Relaxed structures from a DFT study of Pb on C's site in SiC (P63mc)

They can include metastable forms and reference structures, such as a clean host or a free molecule. Learned potentials proposed many of the starting structures, and made any amorphous part.

A periodic cell (C47PbSi48), relaxed in r2SCAN:
96
Lattice="0 0 10.0772 9.2335 5.3309 0 0 10.6619 0" pbc="T T T"
Si 4.615 2.665 0.007
Si -0.001 5.333 0.007
Si 3.078 5.33 0.002
Si 4.618 7.996 0.007
Si 6.155 10.663 0.002
Pb 9.231 5.33 1.834
C 4.605 2.659 1.892
C 1.59 2.76 1.889
C 3.077 5.328 1.878
C 6.042 5.332 1.889
C 1.597 7.897 1.889
C 4.626 7.99 1.892
C 7.636 8.097 1.889
C 3.187 10.659 1.889
C 6.154 10.664 1.878
C 9.232 10.674 1.892
C 7.639 13.231 1.889
Si 3.073 1.775 2.531
Si 4.551 4.431 2.516
Si 1.558 4.499 2.516
Si 3.118 7.057 2.516
Si 6.155 7.107 2.531
Si 4.676 9.762 2.516
Si 7.67 9.835 2.516
Si 6.114 12.39 2.516
Si 9.232 12.44 2.531
Si 7.357 4.249 2.653
Si 9.228 7.492 2.653
Si 1.869 9.578 2.653
C 3.066 1.771 4.425
C 4.596 4.433 4.411
C 1.54 4.464 4.412
C -0.001 7.12 4.425
C 3.095 7.094 4.412
C 6.165 7.102 4.425
C 4.636 9.764 4.412
C 7.691 9.796 4.412
C 6.137 12.426 4.411
C 7.632 4.407 4.499
C 9.232 7.179 4.5
C 1.599 9.737 4.5
Si 0 0 5.001
Si 4.609 2.661 5.042
Si 0 5.341 5.042
Si 3.078 5.331 5.05
Si 4.625 7.992 5.042
Si 6.156 10.662 5.05
Si 1.551 2.701 5.064
Si 6.118 5.324 5.064
Si 1.564 7.967 5.064
Si 7.682 8.033 5.065
Si 3.115 10.655 5.064
Si 7.67 13.299 5.064
C -0.001 0 6.914
C 1.552 2.694 6.926
C 4.617 2.666 6.93
C 0 5.33 6.93
C 3.078 5.33 6.934
C 6.123 5.329 6.925
C 1.557 7.969 6.925
C 4.616 7.997 6.93
C 7.68 8.026 6.925
C 3.109 10.659 6.925
C 6.155 10.662 6.934
C 7.677 13.301 6.924
Si 1.585 0.915 7.493
Si 7.649 6.247 7.492
Si 0.001 8.832 7.492
Si 0.001 3.557 7.559
Si 3.089 3.561 7.569
Si 6.154 3.553 7.559
Si 1.54 6.206 7.568
Si 4.606 6.226 7.568
Si 3.081 8.884 7.559
Si 6.145 8.892 7.568
Si 7.695 11.538 7.568
Si 4.628 11.556 7.569
C 1.6 0.924 9.352
C 7.635 6.256 9.35
C 0.002 8.816 9.35
C 0.001 3.555 9.455
C 3.087 3.56 9.456
C 6.156 3.555 9.456
C 1.541 6.209 9.455
C 4.608 6.225 9.455
C 3.079 8.885 9.455
C 6.147 8.892 9.455
C 7.695 11.54 9.455
C 4.627 11.556 9.455
Si 0 0 9.617
Si 1.544 2.675 10.07
Si 6.145 5.332 10.07
Si 1.545 7.986 10.07
Si 7.689 8.007 10.07
Si 3.089 10.661 10.07
Si 7.689 13.318 10.07

A periodic cell (C47PbSi48, charge +2), relaxed in r2SCAN:
96
Lattice="0 0 10.0772 9.2335 5.3309 0 0 10.6619 0" pbc="T T T"
Si 4.624 2.67 0.001
Pb 9.168 5.304 1.747
C 4.618 2.665 1.889
C 1.612 2.751 1.881
C 0.01 5.344 1.889
C 6.05 5.331 1.885
C 3.062 5.368 1.871
C 1.522 8.028 1.881
C 4.634 7.997 1.888
C 7.712 7.968 1.879
C 6.168 10.625 1.87
C 3.171 10.682 1.882
C 7.638 13.223 1.885
Si 3.106 1.796 2.543
Si 4.551 4.444 2.522
Si 1.564 4.516 2.523
Si 3.118 7.102 2.528
Si 6.154 7.086 2.544
Si 4.687 9.754 2.524
Si 7.709 9.808 2.527
Si 6.122 12.375 2.521
Si 9.213 12.444 2.544
Si 0.09 2.186 2.712
Si 1.932 9.638 2.719
Si 7.321 14.877 2.695
C 3.081 1.779 4.427
C 4.599 4.44 4.41
C 1.545 4.463 4.409
C -0.001 7.119 4.427
C 3.091 7.109 4.409
C 6.166 7.101 4.427
C 4.636 9.767 4.41
C 7.702 9.784 4.409
C 6.144 12.423 4.41
C 0.018 1.833 4.499
C 1.594 9.761 4.501
C 7.636 15.068 4.516
Si 4.622 2.668 5.048
Si 0.007 5.339 5.049
Si 9.223 5.326 5.028
Si 4.628 7.997 5.049
Si 1.579 2.707 5.078
Si 3.081 5.337 5.051
Si 6.113 5.327 5.074
Si 1.556 7.963 5.068
Si 7.676 8.028 5.066
Si 3.133 10.677 5.078
Si 6.162 10.661 5.051
Si 7.671 13.29 5.076
C 0.007 0.004 6.93
C 1.562 2.702 6.926
C 4.626 2.67 6.931
C 0.007 5.334 6.93
C 3.083 5.339 6.932
C 6.125 5.33 6.927
C 1.564 7.98 6.921
C 4.624 8 6.93
C 7.693 8.026 6.92
C 3.121 10.663 6.926
C 6.165 10.661 6.932
C 7.679 13.3 6.928
Si 1.607 0.928 7.482
Si 7.643 6.251 7.48
Si 0.002 8.824 7.481
Si 0.011 3.564 7.554
Si 3.102 3.571 7.567
Si 1.546 6.213 7.564
Si 4.61 6.231 7.567
Si 3.092 8.888 7.554
Si 6.155 8.893 7.564
Si 7.701 11.536 7.567
Si 4.643 11.562 7.567
Si 6.159 14.216 7.56
C 1.62 0.936 9.34
C 7.64 6.255 9.341
C 0.004 8.82 9.344
Si 0.022 0.013 9.508
C 0.014 3.561 9.451
C 3.098 3.571 9.457
C 1.545 6.227 9.457
C 4.616 6.229 9.454
C 3.092 8.893 9.451
C 6.166 8.885 9.456
C 7.702 11.542 9.455
C 4.64 11.558 9.457
C 6.163 14.219 9.454
Si 1.558 2.686 10.049
Si 1.55 8.01 10.041
Si 7.712 7.999 10.04
Si 3.102 10.668 10.047
Si 0.007 5.34 10.074
Si 3.082 5.345 10.066
Si 6.146 5.329 10.059
Si 4.629 7.998 10.073
Si 6.168 10.657 10.066
Si 7.688 13.318 10.06

A periodic cell (C47PbSi48, charge +2, atomic moments summing to 1.2 μB), relaxed in r2SCAN:
96
Lattice="0 0 10.0772 9.2335 5.3309 0 0 10.6619 0" pbc="T T T"
Si 4.613 2.664 0.006
Si 0.001 5.338 0.004
Si 4.623 7.994 0.004
Pb 9.19 5.315 1.758
C 4.607 2.66 1.893
C 1.599 2.758 1.885
C -0.001 5.341 1.893
C 3.067 5.343 1.876
C 6.037 5.33 1.892
C 1.564 7.944 1.887
C 4.624 7.991 1.892
C 7.66 8.048 1.886
C 6.153 10.643 1.876
C 3.175 10.668 1.885
C 7.631 13.217 1.893
Si 3.087 1.785 2.539
Si 4.543 4.434 2.526
Si 1.558 4.511 2.524
Si 3.117 7.071 2.526
Si 6.145 7.098 2.542
Si 4.681 9.754 2.524
Si 7.68 9.826 2.526
Si 6.109 12.376 2.526
Si 9.217 12.433 2.542
Si 0.035 2.194 2.655
Si 1.911 9.591 2.66
Si 7.32 14.88 2.663
C 3.071 1.774 4.426
C 4.595 4.435 4.417
C 1.537 4.459 4.413
C 3.086 7.101 4.415
C 6.159 7.1 4.428
C 4.628 9.764 4.413
C 7.692 9.785 4.415
C 6.138 12.424 4.417
C 9.227 12.445 4.429
C 0.003 1.821 4.474
C 7.64 4.41 4.498
C 1.576 9.755 4.474
Si 4.613 2.663 5.049
Si 9.222 5.326 5.025
Si 4.62 7.993 5.049
Si 9.232 10.666 5.049
Si 1.564 2.699 5.062
Si 3.075 5.332 5.054
Si 6.112 5.328 5.069
Si 1.549 7.962 5.061
Si 7.671 8.024 5.06
Si 3.118 10.669 5.062
Si 6.154 10.659 5.054
Si 7.67 13.29 5.07
C 1.552 2.695 6.924
C 4.618 2.666 6.932
C 0 5.33 6.931
C 3.077 5.334 6.934
C 6.126 5.328 6.934
C 1.554 7.979 6.926
C 4.616 7.997 6.931
C 7.687 8.019 6.926
C 3.108 10.658 6.923
C 6.157 10.659 6.934
C 7.677 13.302 6.935
C 0.002 0.002 6.96
Si 1.611 0.93 7.488
Si 7.633 6.254 7.495
Si 9.232 14.145 7.495
Si 0.003 3.562 7.558
Si 3.094 3.567 7.566
Si 6.15 3.55 7.565
Si 1.54 6.206 7.566
Si 4.602 6.228 7.569
Si 3.086 8.883 7.558
Si 6.145 8.893 7.566
Si 7.694 11.532 7.569
Si 4.636 11.558 7.566
Si 0.021 0.012 9.434
C 1.609 0.929 9.371
C 7.648 6.248 9.392
C 0.001 8.829 9.392
C 0.005 3.559 9.454
C 3.089 3.565 9.454
C 6.155 3.553 9.459
C 1.54 6.217 9.455
C 4.611 6.225 9.456
C 3.085 8.886 9.454
C 6.154 8.887 9.454
C 7.696 11.541 9.456
C 4.63 11.555 9.455
Si 1.55 2.695 10.064
Si 3.078 5.336 10.074
Si 6.129 5.32 10.075
Si 1.56 7.987 10.063
Si 7.696 8.021 10.063
Si 3.107 10.657 10.062
Si 6.158 10.659 10.074
Si 7.671 13.309 10.076

A periodic cell (C47PbSi48, charge +4), relaxed in r2SCAN:
96
Lattice="0 0 10.0772 9.2335 5.3309 0 0 10.6619 0" pbc="T T T"
Si 4.61 2.663 0.012
Si 0.002 5.345 0.009
Si 3.075 5.343 0
Si 6.112 5.308 0.01
Si 4.629 7.993 0.008
Si 6.161 10.654 -0.001
Si 7.653 13.301 0.011
Pb 9.111 5.284 1.519
C 1.603 2.747 1.885
C 4.607 2.661 1.899
C 6.024 5.328 1.902
C 3.049 5.361 1.882
C 1.515 8.01 1.89
C 4.62 7.991 1.898
C 7.691 7.978 1.89
C 6.152 10.62 1.882
C 3.156 10.68 1.885
C 9.23 10.669 1.898
C 7.619 13.203 1.902
Si 3.099 1.795 2.549
Si 4.53 4.436 2.539
Si 1.55 4.516 2.534
Si 3.114 7.089 2.544
Si 4.679 9.745 2.535
Si 7.693 9.812 2.543
Si 6.102 12.363 2.539
Si 6.135 7.087 2.554
Si 9.2 12.429 2.555
Si 0.073 2.176 2.66
Si 1.917 9.625 2.671
Si 7.301 14.864 2.659
C 3.079 1.78 4.429
C 4.597 4.439 4.426
C 1.537 4.458 4.417
C 3.079 7.11 4.424
C 6.154 7.101 4.435
C 4.626 9.765 4.417
C 7.696 9.776 4.423
C 6.141 12.424 4.426
C 9.225 12.441 4.435
C 0.011 1.797 4.46
C 7.661 4.422 4.487
C 1.558 9.775 4.461
Si 9.223 5.328 5.029
Si 1.579 2.702 5.059
Si 4.619 2.667 5.058
Si 0 5.331 5.058
Si 3.074 5.336 5.059
Si 6.111 5.335 5.068
Si 1.539 7.959 5.059
Si 4.616 7.997 5.058
Si 7.665 8.017 5.058
Si 3.128 10.682 5.059
Si 6.156 10.657 5.059
Si 7.674 13.286 5.069
C 1.557 2.709 6.92
C 4.621 2.669 6.939
C 0.003 5.332 6.937
C 3.078 5.341 6.938
C 6.126 5.326 6.944
C 1.557 7.984 6.933
C 4.619 7.999 6.937
C 7.693 8.019 6.934
C 3.123 10.657 6.92
C 6.162 10.658 6.938
C 7.673 13.303 6.943
C 0.011 0.006 7.039
Si 1.685 0.975 7.481
Si 7.589 6.278 7.495
Si 9.23 14.093 7.495
Si 6.145 3.548 7.578
Si 0.009 3.571 7.565
Si 3.105 3.58 7.571
Si 1.543 6.202 7.573
Si 4.594 6.234 7.575
Si 3.096 8.884 7.564
Si 6.143 8.898 7.572
Si 7.695 11.524 7.575
Si 4.652 11.562 7.571
Si 0.047 10.687 9.067
C 1.606 0.929 9.386
C 0.011 3.565 9.458
C 3.09 3.57 9.459
C 6.152 3.552 9.467
C 1.538 6.231 9.463
C 4.614 6.227 9.46
C 7.686 6.225 9.46
C 0 8.874 9.454
C 3.091 8.89 9.457
C 6.164 8.88 9.461
C 7.698 11.544 9.46
C 4.634 11.554 9.46
Si 1.553 2.708 10.062
Si 1.572 7.997 10.064
Si 7.71 8.03 10.066
Si 3.116 10.655 10.059

A periodic cell (C47PbSi48, charge +4, atomic moments summing to 1.2 μB), relaxed in r2SCAN:
96
Lattice="0 0 10.0772 9.2335 5.3309 0 0 10.6619 0" pbc="T T T"
Si 4.606 2.659 0.008
Si 0 5.343 0.009
Si 4.627 7.991 0.009
Pb 9.229 5.332 1.53
C 1.577 2.726 1.894
C 4.607 2.661 1.897
C -0.001 5.34 1.897
C 3.075 5.333 1.881
C 6.082 5.338 1.894
C 1.569 7.929 1.893
C 4.623 7.992 1.897
C 7.649 8.058 1.893
C 3.148 10.666 1.894
C 6.154 10.659 1.881
C 7.663 13.262 1.894
Si 4.551 4.425 2.536
Si 1.555 4.508 2.535
Si 3.125 7.061 2.535
Si 4.68 9.755 2.535
Si 7.676 9.839 2.535
Si 6.107 12.391 2.535
Si 3.087 1.783 2.552
Si 6.14 7.115 2.551
Si 9.231 12.423 2.551
Si 7.318 4.226 2.67
Si 9.23 7.54 2.668
Si 1.907 9.558 2.663
C 3.076 1.776 4.432
C 4.604 4.437 4.421
C 1.539 4.454 4.421
C 3.086 7.101 4.42
C 6.154 7.108 4.433
C 4.626 9.768 4.42
C 7.692 9.785 4.421
C 6.144 12.431 4.421
C 9.232 12.438 4.433
C 7.67 4.429 4.472
C 9.232 7.133 4.472
C 1.558 9.761 4.469
Si 0 0 5.03
Si 1.572 2.697 5.061
Si 4.617 2.666 5.057
Si 0 5.329 5.056
Si 3.077 5.332 5.058
Si 6.11 5.345 5.062
Si 1.548 7.952 5.06
Si 4.614 7.998 5.056
Si 7.66 8.027 5.062
Si 3.121 10.675 5.06
Si 6.155 10.661 5.058
Si 7.683 13.281 5.061
C 1.549 2.698 6.931
C 4.618 2.666 6.937
C 0 5.329 6.937
C 3.078 5.331 6.937
C 6.124 5.324 6.932
C 1.56 7.972 6.931
C 4.615 7.997 6.937
C 7.685 8.026 6.933
C 3.111 10.655 6.93
C 6.156 10.662 6.937
C 7.672 13.302 6.931
C 0 -0.001 7.038
Si 1.661 0.959 7.491
Si 7.578 6.287 7.491
Si 0 8.747 7.491
Si 6.143 3.546 7.569
Si 0.001 3.569 7.569
Si 3.1 3.572 7.572
Si 1.544 6.193 7.572
Si 4.592 6.23 7.573
Si 3.091 8.878 7.568
Si 6.135 8.901 7.572
Si 7.691 11.523 7.572
Si 4.643 11.56 7.572
Si 0.004 10.661 9.063
C 1.571 0.906 9.431
C 7.671 6.234 9.437
C 0.001 8.853 9.432
C 0.001 3.563 9.461
C 3.082 3.557 9.46
C 6.149 3.55 9.46
C 1.54 6.216 9.459
C 4.615 6.221 9.46
C 3.086 8.881 9.46
C 6.154 8.887 9.46
C 7.695 11.547 9.46
C 4.621 11.552 9.46
Si 1.539 2.705 10.071
Si 3.078 5.332 10.076
Si 6.122 5.31 10.071
Si 1.574 7.977 10.069
Si 7.695 8.037 10.07
Si 3.112 10.642 10.071
Si 6.156 10.662 10.076
Si 7.66 13.308 10.071

A periodic cell (C47PbSi48, charge +1, atomic moments summing to 0.6 μB), relaxed in r2SCAN:
96
Lattice="0 0 10.0772 9.2335 5.3309 0 0 10.6619 0" pbc="T T T"
Si 4.616 2.665 0.005
Si 0 5.334 0.003
Si 4.62 7.995 0.002
Pb 9.189 5.32 1.8
C 4.607 2.66 1.891
C 1.597 2.757 1.887
C 0 5.342 1.891
C 3.068 5.346 1.875
C 6.046 5.33 1.889
C 1.562 7.953 1.886
C 4.626 7.992 1.891
C 7.668 8.043 1.888
C 6.154 10.644 1.875
C 3.171 10.668 1.886
C 7.634 13.223 1.889
Si 3.084 1.785 2.537
Si 4.549 4.436 2.52
Si 1.558 4.507 2.521
Si 3.114 7.077 2.522
Si 6.152 7.098 2.538
Si 4.676 9.756 2.521
Si 7.683 9.82 2.522
Si 6.113 12.38 2.52
Si 9.219 12.438 2.538
Si 0.041 2.17 2.686
Si 1.893 9.606 2.682
Si 7.339 14.889 2.674
C 3.069 1.774 4.427
C 4.594 4.436 4.412
C 1.539 4.464 4.412
C 3.09 7.101 4.411
C 6.163 7.1 4.427
C 4.631 9.764 4.411
C 7.692 9.79 4.412
C 6.136 12.423 4.412
C 9.228 12.449 4.427
C 0.004 1.842 4.503
C 7.629 4.404 4.508
C 1.591 9.748 4.495
Si 4.611 2.663 5.046
Si 9.223 5.33 5.014
Si 4.623 7.992 5.046
Si 9.232 10.67 5.046
Si 1.561 2.704 5.073
Si 3.076 5.333 5.051
Si 6.112 5.324 5.071
Si 1.555 7.963 5.065
Si 7.675 8.03 5.068
Si 3.119 10.665 5.069
Si 6.154 10.66 5.051
Si 7.666 13.292 5.071
C 0 -0.001 6.919
C 1.554 2.696 6.927
C 4.618 2.666 6.931
C 0 5.33 6.931
C 3.077 5.333 6.934
C 6.122 5.328 6.928
C 1.557 7.973 6.921
C 4.616 7.997 6.93
C 7.683 8.024 6.925
C 3.11 10.659 6.924
C 6.155 10.659 6.934
C 7.674 13.298 6.927
Si 1.591 0.919 7.488
Si 7.645 6.246 7.488
Si 9.232 14.157 7.486
Si 0.002 3.559 7.558
Si 3.092 3.564 7.569
Si 6.153 3.552 7.56
Si 1.54 6.208 7.566
Si 4.605 6.226 7.568
Si 3.083 8.884 7.556
Si 6.146 8.89 7.567
Si 7.694 11.535 7.568
Si 4.631 11.557 7.567
C 1.606 0.927 9.346
C 0.001 8.812 9.345
C 7.638 6.253 9.35
C 0.004 3.556 9.454
C 3.089 3.563 9.457
C 1.54 6.215 9.456
C 4.609 6.225 9.455
C 3.082 8.886 9.453
C 6.153 8.886 9.456
C 7.695 11.538 9.456
C 4.629 11.555 9.456
C 6.157 14.215 9.456
Si 0.01 10.66 9.564
Si 1.548 2.679 10.061
Si 3.077 5.335 10.073
Si 6.143 5.328 10.066
Si 1.545 7.994 10.055
Si 7.697 8.002 10.058
Si 3.092 10.663 10.058
Si 6.157 10.657 10.073
Si 7.686 13.315 10.066

A periodic cell (C47PbSi48, charge +3, atomic moments summing to 0.6 μB), relaxed in r2SCAN:
96
Lattice="0 0 10.0772 9.2335 5.3309 0 0 10.6619 0" pbc="T T T"
Si 4.61 2.663 0.012
Si 0.001 5.343 0.011
Si 3.078 5.338 0.003
Si 6.12 5.313 0.01
Si 1.571 7.985 -0.001
Si 4.627 7.993 0.01
Si 7.699 8.033 -0.001
Si 6.158 10.659 0.003
Si 7.661 13.305 0.011
Pb 9.176 5.311 1.626
C 4.608 2.662 1.898
C 1.603 2.761 1.89
C 3.065 5.345 1.882
C 6.03 5.333 1.899
C 1.565 7.942 1.895
C 4.622 7.992 1.897
C 7.658 8.052 1.894
C 6.152 10.643 1.882
C 3.177 10.671 1.891
C 9.232 10.671 1.897
C 7.629 13.211 1.9
Si 3.091 1.789 2.542
Si 4.538 4.434 2.532
Si 1.557 4.514 2.529
Si 3.119 7.071 2.533
Si 6.141 7.102 2.545
Si 4.681 9.753 2.53
Si 7.68 9.829 2.533
Si 6.105 12.373 2.532
Si 9.218 12.428 2.546
Si 0.036 2.188 2.635
Si 1.903 9.597 2.641
Si 7.317 14.879 2.637
C 3.076 1.777 4.428
C 4.599 4.437 4.422
C 1.538 4.459 4.418
C 3.086 7.104 4.421
C 6.156 7.104 4.431
C 4.628 9.766 4.418
C 7.694 9.784 4.421
C 6.141 12.427 4.422
C 9.229 12.443 4.432
C 0.005 1.804 4.463
C 7.662 4.423 4.479
C 1.562 9.766 4.465
Si 9.228 5.33 5.026
Si 1.57 2.699 5.055
Si 4.617 2.666 5.053
Si 0 5.333 5.053
Si 3.076 5.334 5.057
Si 6.114 5.335 5.06
Si 1.547 7.961 5.055
Si 4.618 7.997 5.053
Si 7.668 8.022 5.054
Si 3.12 10.674 5.055
Si 6.156 10.66 5.057
Si 7.677 13.29 5.061
C 1.553 2.701 6.924
C 4.62 2.668 6.936
C 0.002 5.331 6.936
C 3.078 5.336 6.937
C 6.125 5.326 6.936
C 1.558 7.979 6.93
C 4.617 7.999 6.935
C 7.689 8.023 6.93
C 3.114 10.658 6.924
C 6.159 10.661 6.937
C 7.675 13.304 6.936
C 0.004 0.003 7.044
Si 1.663 0.961 7.494
Si 7.59 6.28 7.501
Si -0.001 8.763 7.502
Si 6.147 3.549 7.573
Si 0.004 3.568 7.567
Si 3.101 3.575 7.571
Si 1.543 6.2 7.572
Si 4.596 6.231 7.573
Si 3.092 8.882 7.567
Si 6.141 8.899 7.571
Si 7.693 11.526 7.574
Si 4.645 11.561 7.571
Si 0.021 0.012 9.126
C 1.591 0.92 9.41
C 7.671 6.236 9.443
C 0.002 8.857 9.442
C 0.006 3.562 9.46
C 3.088 3.564 9.458
C 6.153 3.553 9.464
C 1.54 6.222 9.459
C 4.614 6.226 9.458
C 3.087 8.887 9.46
C 6.157 8.886 9.458
C 7.697 11.545 9.459
C 4.628 11.555 9.458
Si 1.549 2.706 10.074
Si 3.114 10.652 10.073

A periodic cell (C47PbSi48, charge +3, atomic moments summing to 1.8 μB), relaxed in r2SCAN:
96
Lattice="0 0 10.0772 9.2335 5.3309 0 0 10.6619 0" pbc="T T T"
Si 4.617 2.665 0.002
Si 0.007 5.343 0.002
Si 4.631 7.996 0.002
Pb 0.008 0.005 1.635
C 1.58 2.724 1.89
C 4.614 2.664 1.892
C 0.007 5.344 1.891
C 3.083 5.336 1.875
C 6.096 5.34 1.888
C 1.575 7.938 1.888
C 4.632 7.996 1.891
C 7.661 8.056 1.888
C 3.15 10.668 1.89
C 6.162 10.663 1.875
C 7.673 13.272 1.889
Si 3.092 1.785 2.548
Si 4.562 4.43 2.528
Si 1.562 4.506 2.527
Si 0.006 7.1 2.547
Si 3.129 7.066 2.528
Si 6.152 7.117 2.546
Si 4.685 9.761 2.527
Si 7.685 9.838 2.528
Si 6.119 12.398 2.528
Si 0.004 2.202 2.689
Si 7.332 4.234 2.69
Si 1.91 9.564 2.689
C 3.081 1.778 4.43
C 4.61 4.44 4.414
C 1.546 4.459 4.414
C 0.007 7.114 4.429
C 3.096 7.103 4.414
C 6.165 7.11 4.429
C 4.636 9.771 4.414
C 7.7 9.791 4.414
C 6.151 12.434 4.413
C 0.006 1.821 4.489
C 7.665 4.425 4.488
C 1.58 9.756 4.489
Si 0.007 0.004 5.042
Si 1.576 2.703 5.067
Si 4.623 2.668 5.052
Si 0.007 5.335 5.051
Si 3.084 5.335 5.053
Si 6.117 5.344 5.066
Si 1.56 7.957 5.066
Si 4.625 8 5.051
Si 7.671 8.034 5.066
Si 3.129 10.674 5.067
Si 6.162 10.665 5.053
Si 7.687 13.287 5.066
C 1.558 2.7 6.927
C 4.625 2.669 6.933
C 0.007 5.334 6.932
C 3.085 5.334 6.933
C 6.13 5.329 6.926
C 1.567 7.975 6.926
C 4.623 8.001 6.932
C 7.69 8.031 6.926
C 3.118 10.66 6.927
C 6.163 10.666 6.933
C 7.681 13.306 6.926
C 0.007 0.003 6.999
Si 1.637 0.944 7.488
Si 7.614 6.275 7.487
Si 0.008 8.786 7.487
Si 0.008 3.568 7.56
Si 3.102 3.571 7.568
Si 6.154 3.552 7.56
Si 1.55 6.203 7.567
Si 4.605 6.231 7.567
Si 3.095 8.884 7.56
Si 6.147 8.902 7.567
Si 7.7 11.533 7.567
Si 4.644 11.562 7.568
Si 0.007 0.004 9.28
C 1.605 0.926 9.382
C 7.645 6.256 9.379
C 0.008 8.823 9.38
C 0.008 3.563 9.455
C 3.091 3.563 9.458
C 6.159 3.556 9.454
C 1.548 6.217 9.456
C 4.619 6.226 9.456
C 3.09 8.886 9.455
C 6.159 8.893 9.456
C 7.702 11.548 9.457
C 4.631 11.556 9.458
Si 1.547 2.697 10.061
Si 3.085 5.336 10.07
Si 6.138 5.322 10.059
Si 1.569 7.985 10.059
Si 7.7 8.028 10.059
Si 3.11 10.653 10.061
Si 6.163 10.665 10.07
Si 7.678 13.316 10.06

A periodic cell (C47PbSi48, charge +6), relaxed in r2SCAN:
96
Lattice="0 0 10.0772 9.2335 5.3309 0 0 10.6619 0" pbc="T T T"
Si 4.603 2.658 0.007
Si -0.001 5.347 0.006
Si 4.63 7.988 0.006
Pb 0.017 0.01 1.323
C 1.549 2.672 1.891
C 4.606 2.66 1.899
C -0.001 5.342 1.899
C 3.073 5.336 1.878
C 6.149 5.343 1.887
C 1.532 7.982 1.887
C 4.626 7.991 1.899
C 7.678 7.997 1.885
C 3.087 10.669 1.891
C 6.155 10.655 1.878
C 7.699 13.315 1.888
Si 4.559 4.42 2.544
Si 1.549 4.51 2.543
Si 3.13 7.067 2.544
Si 4.68 9.748 2.543
Si 7.685 9.837 2.544
Si 6.106 12.399 2.543
Si 3.087 1.783 2.569
Si 6.143 7.114 2.565
Si 9.232 12.425 2.566
Si 7.293 4.211 2.724
Si 9.23 7.574 2.728
Si 1.938 9.539 2.727
C 3.078 1.778 4.441
C 1.538 4.448 4.421
C 4.61 4.438 4.421
C 3.083 7.105 4.421
C 6.151 7.109 4.439
C 4.621 9.77 4.421
C 7.694 9.779 4.421
C 6.148 12.435 4.42
C 9.232 12.435 4.439
C 7.674 4.431 4.477
C 9.231 7.128 4.48
C 1.554 9.763 4.481
Si 9.232 5.331 5.032
Si 1.583 2.699 5.075
Si 4.621 2.668 5.066
Si 0 5.325 5.065
Si 3.077 5.331 5.061
Si 6.102 5.354 5.074
Si 1.545 7.941 5.074
Si 4.611 7.999 5.065
Si 7.648 8.03 5.074
Si 3.128 10.683 5.074
Si 6.155 10.661 5.061
Si 7.687 13.27 5.073
C 1.549 2.7 6.939
C 4.617 2.665 6.941
C -0.001 5.33 6.94
C 3.077 5.33 6.938
C 6.119 5.322 6.937
C 1.563 7.97 6.938
C 4.615 7.997 6.941
C 7.684 8.031 6.938
C 3.113 10.653 6.939
C 6.155 10.662 6.938
C 7.668 13.3 6.937
C 9.232 5.331 7.013
Si 1.674 0.966 7.476
Si 7.557 6.298 7.475
Si 0 8.728 7.475
Si 6.139 3.544 7.569
Si 0.001 3.574 7.569
Si 3.103 3.574 7.575
Si 1.544 6.188 7.574
Si 4.587 6.231 7.574
Si 3.095 8.875 7.57
Si 6.131 8.905 7.574
Si 7.689 11.518 7.574
Si 4.646 11.561 7.575
Si 9.23 5.328 8.939
C 1.551 0.896 9.449
C 7.682 6.227 9.439
C 0 8.869 9.44
C 6.144 3.547 9.458
C 0.001 3.568 9.459
C 3.079 3.556 9.464
C 1.539 6.219 9.462
C 4.617 6.22 9.464
C 3.09 8.878 9.46
C 6.155 8.886 9.462
C 4.618 11.551 9.464
C 7.694 11.55 9.464
Si 1.533 2.712 10.058
Si 3.077 5.333 10.069
Si 6.121 5.303 10.055
Si 1.579 7.979 10.054
Si 7.7 8.04 10.053
Si 3.114 10.633 10.058
Si 6.156 10.661 10.069
Si 7.652 13.311 10.056

A periodic cell (C47PbSi48, charge +5, atomic moments summing to 0.6 μB), relaxed in r2SCAN:
96
Lattice="0 0 10.0772 9.2335 5.3309 0 0 10.6619 0" pbc="T T T"
Si 4.605 2.66 0.006
Si 0.001 5.344 0.004
Si 4.627 7.992 0.003
Pb 9.137 5.291 1.433
C 1.573 2.706 1.884
C 4.606 2.661 1.896
C 3.06 5.346 1.877
C 6.083 5.336 1.892
C 1.522 7.994 1.886
C 4.62 7.992 1.894
C 7.681 7.988 1.885
C 6.151 10.638 1.877
C 3.117 10.674 1.884
C 9.23 10.669 1.895
C 7.657 13.257 1.893
Si 4.547 4.43 2.535
Si 1.549 4.51 2.533
Si 3.12 7.076 2.54
Si 4.676 9.748 2.534
Si 7.686 9.826 2.54
Si 6.107 12.383 2.535
Si 3.092 1.789 2.553
Si 6.135 7.102 2.558
Si 9.215 12.424 2.558
Si 0.029 2.203 2.688
Si 1.919 9.582 2.692
Si 7.315 14.88 2.69
C 3.078 1.779 4.43
C 4.605 4.439 4.418
C 1.538 4.453 4.413
C 3.08 7.107 4.419
C 6.152 7.105 4.435
C 4.622 9.769 4.414
C 7.694 9.778 4.419
C 6.146 12.431 4.419
C 9.228 12.438 4.435
C 0.004 1.796 4.465
C 7.668 4.427 4.483
C 1.555 9.769 4.466
Si 9.229 5.33 5.03
Si 1.581 2.701 5.062
Si 4.619 2.668 5.057
Si 0 5.327 5.058
Si 3.076 5.333 5.056
Si 6.108 5.345 5.07
Si 1.541 7.951 5.064
Si 4.613 8 5.058
Si 7.656 8.023 5.064
Si 3.128 10.683 5.062
Si 6.155 10.66 5.056
Si 7.681 13.279 5.07
C 1.553 2.707 6.922
C 4.619 2.668 6.936
C 0.002 5.331 6.935
C 3.078 5.337 6.934
C 6.122 5.324 6.939
C 1.558 7.978 6.934
C 4.617 7.999 6.935
C 7.688 8.023 6.934
C 3.12 10.655 6.922
C 6.16 10.661 6.934
C 7.671 13.302 6.939
C 0.005 0.004 7.026
Si 1.687 0.975 7.476
Si 7.576 6.286 7.485
Si 9.23 14.079 7.485
Si 6.142 3.546 7.57
Si 0.005 3.572 7.564
Si 3.103 3.578 7.569
Si 1.543 6.195 7.57
Si 4.591 6.234 7.572
Si 3.095 8.881 7.564
Si 6.137 8.902 7.57
Si 7.693 11.521 7.572
Si 4.649 11.561 7.569
Si 0.031 0.018 9.001
C 1.585 0.917 9.4
C 6.147 3.55 9.459
C 0.005 3.564 9.455
C 3.084 3.563 9.458
C 1.538 6.224 9.46
C 4.614 6.225 9.458
C 7.686 6.224 9.454
C 3.089 8.886 9.455
C 6.158 8.883 9.459
C 7.697 11.546 9.459
C 4.625 11.552 9.459
C 9.232 14.206 9.453
Si 1.543 2.705 10.055
Si 3.076 5.337 10.07
Si 6.113 5.305 10.067
Si 1.576 7.987 10.057
Si 7.704 8.036 10.057
Si 3.111 10.647 10.055
Si 6.157 10.658 10.07
Si 7.65 13.304 10.069
